Relaxed structures: MgSe0.5625Te0.4375/MgSe0.6875Te0.3125 on GaSb(110)

Each layer is strained to the substrate's lattice, and an alloy is one quasirandom cell.

A superlattice of the two layers (Mg64Se40Te24), relaxed in r2SCAN:
128
Lattice="8.6394 0 0 0 12.218 0 0 0 34.7445" pbc="T T T"
Mg 4.201 0.079 1.079
Se 6.486 4.585 1.108
Mg 0.004 6.036 1.11
Se 2.171 10.674 1.12
Se 2.154 4.582 1.163
Te 6.469 10.684 1.152
Mg 0.12 12.215 1.228
Mg 4.318 5.976 1.257
Mg 6.477 2.949 3.103
Se 0.042 1.604 3.229
Se 4.279 1.582 3.202
Se 0.044 7.571 3.198
Mg 2.171 9.085 3.159
Mg 2.165 3.074 3.259
Se 4.276 7.578 3.261
Mg 6.472 8.943 3.292
Mg 0.006 0.161 5.343
Mg 0.124 6.075 5.312
Mg 4.196 6.096 5.346
Mg 4.309 0.273 5.45
Se 2.175 4.523 5.406
Te 6.465 4.523 5.387
Te 2.189 10.72 5.409
Te 6.447 10.737 5.403
Te 0.036 1.596 7.707
Se 4.272 1.607 7.7
Mg 2.258 3.231 7.667
Te 0.045 7.533 7.674
Te 4.28 7.545 7.701
Mg 6.487 9.176 7.657
Mg 6.368 3.106 7.781
Mg 2.158 9.302 7.786
Mg 4.196 0.128 9.86
Se 2.176 4.546 9.908
Se 6.463 4.551 9.913
Se 2.187 10.723 9.921
Te 6.452 10.73 9.916
Mg 0.122 0.02 9.981
Mg 0.005 5.96 9.962
Mg 4.314 5.983 9.985
Mg 6.47 2.951 11.925
Mg 2.171 9.076 11.92
Se 0.041 1.615 11.993
Se 4.278 1.591 12.001
Mg 2.171 3.075 12.029
Se 0.042 7.563 11.998
Se 4.279 7.573 12
Mg 6.472 8.943 12.03
Mg 0.009 0.157 14.1
Mg 0.124 6.082 14.116
Mg 4.197 6.102 14.097
Te 6.45 10.733 14.149
Mg 4.309 0.263 14.232
Se 2.175 4.53 14.171
Te 6.466 4.531 14.201
Te 2.188 10.713 14.173
Mg 2.261 3.227 16.426
Te 4.274 7.557 16.449
Mg 6.483 9.184 16.411
Te 0.04 1.591 16.464
Se 4.273 1.601 16.479
Te 0.048 7.551 16.471
Mg 6.37 3.095 16.588
Mg 2.161 9.325 16.567
Mg 4.203 0.15 18.658
Se 2.178 4.539 18.661
Se 6.463 4.546 18.72
Mg 0.005 5.952 18.745
Mg 4.315 5.977 18.718
Se 2.189 10.735 18.715
Te 6.449 10.741 18.67
Mg 0.115 0.035 18.753
Se 4.294 7.533 20.746
Mg 2.165 9.02 20.675
Se 4.303 1.634 20.796
Se 0.015 1.65 20.756
Mg 2.161 3.083 20.793
Mg 6.476 3.057 20.819
Se 0.023 7.521 20.805
Mg 6.474 8.921 20.753
Mg 0.003 0.124 22.807
Mg 4.309 5.993 22.806
Se 2.154 4.583 22.898
Se 6.487 4.587 22.92
Te 2.17 10.67 22.903
Te 6.462 10.679 22.887
Mg 4.309 0.203 22.958
Mg 0.015 6.063 22.957
Te 0.013 1.625 25.117
Se 4.303 1.635 25.125
Mg 2.264 3.214 25.091
Mg 6.372 3.188 25.111
Se 0.034 7.51 25.125
Te 4.294 7.533 25.098
Mg 6.606 9.039 25.091
Mg 2.044 9.15 25.209
Mg 4.209 0.104 27.249
Se 2.155 4.578 27.286
Se 6.487 4.581 27.286
Mg 0.003 6.033 27.263
Se 2.173 10.686 27.287
Te 6.467 10.695 27.279
Mg 0.113 0.015 27.372
Mg 4.319 5.969 27.363
Mg 2.168 9.029 29.289
Se 0.017 1.64 29.365
Se 4.303 1.628 29.37
Mg 2.155 3.085 29.395
Mg 6.484 3.058 29.372
Se 0.027 7.528 29.38
Se 4.295 7.538 29.382
Mg 6.476 8.921 29.388
Mg 0.002 0.126 31.424
Mg 4.309 5.987 31.426
Mg 4.31 0.215 31.548
Se 2.155 4.575 31.507
Se 6.488 4.581 31.483
Mg 0.017 6.058 31.53
Te 2.174 10.677 31.513
Te 6.459 10.684 31.515
Te 0.011 1.629 33.734
Se 4.304 1.64 33.719
Mg 2.263 3.217 33.705
Mg 6.372 3.196 33.678
Se 0.031 7.496 33.704
Te 4.298 7.521 33.722
Mg 6.61 9.03 33.709
Mg 2.04 9.126 33.8
